Relaxed structures from a DFT study of Sb on N's site in GaN (P63mc)

They can include metastable forms and reference structures, such as a clean host or a free molecule. Learned potentials proposed many of the starting structures, and made any amorphous part.

A periodic cell (Ga78N77Sb, charge +1, net moment 1 μB), relaxed in HSE06:
156
Lattice="11.1438 -2.7574 5.1846 -1.592 -8.2721 10.3692 6.3679 -5.5148 -10.3692" pbc="T T T"
N 7.956 -6.429 -8.397
Ga 6.349 -7.356 -7.802
N 6.353 -7.352 -5.854
N 4.75 -4.609 -5.853
N 9.58 -7.369 -5.846
N 12.733 -7.344 -5.803
Ga 7.966 -6.505 -5.287
Ga 6.38 -9.174 -5.186
Ga 4.774 -6.435 -5.19
Ga 11.144 -6.43 -5.178
N 7.961 -6.5 -3.322
N 6.306 -3.641 -3.325
N 6.37 -9.195 -3.234
N 9.556 -9.202 -3.23
N 12.736 -9.19 -3.238
N 15.905 -9.198 -3.249
N 4.783 -6.427 -3.231
N 11.134 -6.427 -3.222
Ga 7.959 -4.592 -3.235
N 3.171 -3.669 -3.238
Ga 4.776 -10.107 -2.591
Ga 7.961 -10.111 -2.59
Ga 11.154 -10.12 -2.599
Ga 14.321 -10.114 -2.594
Ga 6.36 -7.364 -2.596
Ga 9.559 -7.37 -2.593
Ga 12.731 -7.355 -2.591
Ga 15.897 -7.366 -2.617
Ga 4.753 -4.592 -2.599
Sb 7.965 -4.593 -0.715
N 6.357 -12.867 -0.628
N 4.739 -10.155 -0.641
N 11.186 -10.152 -0.65
N 7.954 -10.117 -0.633
N 14.333 -10.108 -0.641
N 6.299 -7.467 -0.644
N 9.615 -7.474 -0.64
N 3.178 -7.353 -0.641
N 12.734 -7.356 -0.639
N 4.635 -4.589 -0.644
N 11.291 -4.588 -0.638
N 3.162 -1.827 -0.629
Ga 4.758 -11.971 0.014
Ga 11.165 -11.97 -0.006
Ga 7.94 -11.941 0.008
Ga 14.332 -11.942 -0.002
Ga 6.318 -9.276 -0.003
Ga 9.603 -9.286 -0.001
Ga 12.745 -9.194 -0.004
Ga 4.767 -6.434 0.006
Ga 11.146 -6.435 0.005
Ga 14.319 -6.433 -0.007
Ga 3.074 -3.672 0.001
Ga 1.576 -0.909 0.013
Ga 7.958 -6.852 0.108
Ga 6.003 -3.47 0.108
N 9.546 -14.697 1.948
N 11.153 -11.954 1.945
N 3.185 -9.184 1.943
N 6.363 -9.199 1.946
N 9.567 -9.205 1.95
N 12.739 -9.193 1.95
N 4.77 -11.955 1.973
N 7.955 -11.947 1.97
N 14.333 -11.945 1.953
N 7.956 -6.494 2.011
N 1.595 -6.428 1.951
N 4.777 -6.432 1.958
N 11.136 -6.429 1.956
N 3.166 -3.678 1.951
N 6.315 -3.648 2.012
N 9.602 -3.649 2.018
Ga 6.365 -12.865 2.598
Ga 9.564 -12.864 2.576
Ga 12.743 -12.865 2.589
Ga 4.769 -10.102 2.575
Ga 7.963 -10.096 2.575
Ga 11.157 -10.121 2.594
Ga 14.329 -10.108 2.592
Ga 3.179 -7.35 2.589
Ga 6.338 -7.374 2.627
Ga 9.576 -7.376 2.623
Ga 12.728 -7.357 2.583
Ga 1.58 -4.595 2.598
Ga 4.741 -4.608 2.626
Ga 7.958 -4.598 2.555
Ga 11.179 -4.606 2.628
Ga 3.191 -1.844 2.575
Ga 6.363 -1.804 2.626
N 9.581 -12.876 4.523
N 12.737 -12.869 4.541
N 1.655 -10.114 4.538
N 4.79 -10.082 4.521
N 7.972 -10.079 4.522
N 11.144 -10.115 4.544
N 12.676 -7.363 4.533
N 3.19 -7.343 4.543
N 1.597 -4.584 4.548
N 7.949 -4.602 4.514
N 14.312 -15.628 4.568
N 6.373 -12.861 4.6
N 6.357 -7.361 4.567
N 9.541 -7.355 4.56
N 4.773 -4.604 4.565
N 11.142 -4.599 4.569
Ga 4.705 -11.909 5.081
Ga 8.033 -11.905 5.087
Ga 12.729 -14.697 5.194
Ga 11.16 -11.946 5.183
Ga 14.32 -11.947 5.177
Ga 3.21 -9.173 5.186
Ga 6.379 -9.194 5.192
Ga 9.566 -9.185 5.19
Ga 12.731 -9.194 5.182
Ga 1.611 -6.418 5.188
Ga 4.775 -6.438 5.2
Ga 7.949 -6.433 5.178
Ga 11.117 -6.436 5.194
Ga 3.19 -3.684 5.192
Ga 6.369 -3.677 5.177
Ga 9.533 -3.686 5.169
N 12.725 -14.7 7.14
N 8.022 -11.915 7.051
N 11.158 -11.942 7.134
N 3.183 -9.18 7.138
N 6.375 -9.206 7.148
N 9.564 -9.184 7.138
N 1.593 -6.429 7.139
N 4.78 -6.444 7.146
N 7.955 -6.435 7.133
N 11.14 -6.434 7.137
Ga 9.577 -12.863 7.778
Ga 12.747 -12.864 7.773
Ga 1.599 -10.107 7.783
Ga 4.769 -10.095 7.777
Ga 7.979 -10.096 7.781
Ga 11.154 -10.105 7.778
Ga 6.373 -7.359 7.78
Ga 0.006 -7.347 7.785
Ga 3.181 -7.342 7.779
Ga 9.55 -7.344 7.773
N 11.171 -10.095 9.734
N 4.707 -9.996 9.729
N 8.042 -9.999 9.733
N 6.385 -7.365 9.731
N 3.164 -7.304 9.73
N 9.573 -7.303 9.723
Ga 11.255 -11.934 10.377
Ga 6.377 -9.196 10.379
Ga 3.127 -9.111 10.369
Ga 9.618 -9.106 10.376
Ga 8.329 -11.743 10.485
N 11.159 -11.941 12.33
N 6.37 -9.196 12.331
N 9.563 -9.183 12.327
Ga 7.968 -10.077 12.998

A periodic cell (Ga78N77Sb), relaxed in HSE06:
156
Lattice="11.1438 -2.7574 5.1846 -1.592 -8.2721 10.3692 6.3679 -5.5148 -10.3692" pbc="T T T"
N 7.957 -6.433 -8.41
Ga 6.35 -7.355 -7.806
N 6.352 -7.351 -5.865
N 9.58 -7.368 -5.855
N 4.75 -4.612 -5.863
N 12.731 -7.338 -5.79
Ga 7.966 -6.483 -5.29
Ga 6.381 -9.167 -5.187
Ga 9.554 -9.19 -5.172
Ga 4.778 -6.432 -5.193
Ga 11.137 -6.425 -5.175
N 7.962 -6.512 -3.367
N 6.297 -3.638 -3.367
N 15.904 -9.2 -3.254
N 6.37 -9.192 -3.235
N 9.557 -9.2 -3.225
N 12.735 -9.188 -3.234
N 4.786 -6.427 -3.232
N 11.129 -6.424 -3.219
N 3.172 -3.673 -3.238
Ga 7.962 -4.593 -3.077
Ga 4.779 -10.102 -2.593
Ga 7.961 -10.108 -2.593
Ga 11.153 -10.118 -2.597
Ga 14.321 -10.114 -2.594
Ga 6.38 -7.351 -2.601
Ga 9.539 -7.357 -2.594
Ga 12.724 -7.351 -2.589
Ga 15.897 -7.367 -2.62
Ga 4.774 -4.583 -2.603
Sb 7.965 -4.593 -0.694
N 6.356 -12.868 -0.633
N 4.741 -10.15 -0.644
N 11.184 -10.152 -0.647
N 7.955 -10.118 -0.637
N 14.332 -10.109 -0.64
N 6.308 -7.461 -0.643
N 9.607 -7.469 -0.637
N 3.182 -7.35 -0.639
N 12.732 -7.354 -0.635
N 4.645 -4.585 -0.642
N 11.284 -4.584 -0.634
N 3.163 -1.83 -0.633
Ga 4.759 -11.967 0.01
Ga 11.165 -11.972 -0.008
Ga 7.943 -11.942 0
Ga 14.331 -11.944 -0.002
Ga 6.323 -9.266 -0.007
Ga 9.6 -9.277 -0.003
Ga 12.744 -9.193 -0.003
Ga 4.778 -6.428 0.005
Ga 11.137 -6.43 0.005
Ga 14.325 -6.436 -0.008
Ga 3.086 -3.675 -0.001
Ga 1.58 -0.913 0.009
Ga 7.958 -6.816 0.143
Ga 6.036 -3.49 0.144
N 9.546 -14.696 1.944
N 11.155 -11.954 1.943
N 3.183 -9.185 1.942
N 6.361 -9.201 1.942
N 4.766 -11.954 1.96
N 7.958 -11.945 1.954
N 14.332 -11.944 1.953
N 9.57 -9.208 1.95
N 12.741 -9.194 1.952
N 1.595 -6.429 1.953
N 4.778 -6.432 1.963
N 11.135 -6.431 1.961
N 3.163 -3.681 1.952
N 7.956 -6.514 2.056
N 6.298 -3.639 2.059
N 9.617 -3.642 2.061
Ga 7.956 -4.599 2.543
Ga 6.366 -12.865 2.582
Ga 9.562 -12.864 2.571
Ga 12.743 -12.867 2.589
Ga 4.769 -10.106 2.572
Ga 7.962 -10.097 2.571
Ga 11.158 -10.123 2.594
Ga 14.337 -10.104 2.593
Ga 3.181 -7.352 2.59
Ga 6.337 -7.381 2.641
Ga 9.577 -7.382 2.636
Ga 12.731 -7.356 2.583
Ga 1.579 -4.595 2.601
Ga 4.736 -4.608 2.641
Ga 11.182 -4.608 2.638
Ga 3.191 -1.844 2.573
Ga 6.358 -1.801 2.64
N 6.373 -12.862 4.544
N 9.58 -12.877 4.512
N 12.736 -12.866 4.541
N 1.654 -10.114 4.54
N 4.791 -10.085 4.511
N 7.97 -10.079 4.512
N 11.145 -10.117 4.545
N 12.68 -7.364 4.535
N 3.19 -7.347 4.545
N 7.947 -4.603 4.519
N 14.31 -15.623 4.577
N 6.352 -7.366 4.58
N 9.546 -7.361 4.574
N 1.597 -4.584 4.551
N 4.766 -4.607 4.58
N 11.145 -4.605 4.577
Ga 4.725 -11.923 5.079
Ga 8.014 -11.916 5.084
Ga 12.726 -14.693 5.201
Ga 11.152 -11.95 5.184
Ga 14.321 -11.945 5.176
Ga 3.215 -9.181 5.186
Ga 6.378 -9.204 5.195
Ga 9.56 -9.195 5.195
Ga 12.733 -9.195 5.183
Ga 1.611 -6.419 5.188
Ga 4.773 -6.441 5.209
Ga 7.948 -6.435 5.178
Ga 11.121 -6.441 5.201
Ga 6.368 -3.677 5.177
Ga 9.531 -3.688 5.163
N 8.034 -11.909 7.006
N 12.722 -14.699 7.144
N 11.157 -11.944 7.136
N 3.188 -9.182 7.138
N 9.563 -9.187 7.143
N 1.594 -6.43 7.14
N 7.954 -6.437 7.137
N 11.139 -6.438 7.142
N 6.376 -9.212 7.151
N 4.781 -6.445 7.153
Ga 9.557 -12.852 7.775
Ga 12.744 -12.864 7.776
Ga 1.604 -10.11 7.779
Ga 4.772 -10.121 7.774
Ga 7.978 -10.121 7.779
Ga 11.151 -10.108 7.779
Ga 6.374 -7.369 7.782
Ga 0.005 -7.348 7.782
Ga 3.183 -7.348 7.779
Ga 9.548 -7.348 7.775
N 11.172 -10.096 9.736
N 4.708 -10.008 9.731
N 8.043 -10.009 9.737
N 6.385 -7.37 9.734
N 3.166 -7.309 9.728
N 9.574 -7.305 9.726
Ga 11.247 -11.937 10.376
Ga 6.376 -9.209 10.377
Ga 3.134 -9.121 10.365
Ga 9.613 -9.113 10.375
Ga 8.299 -11.762 10.518
N 11.162 -11.943 12.332
N 6.369 -9.197 12.335
N 9.563 -9.18 12.329
Ga 7.969 -10.075 13.008
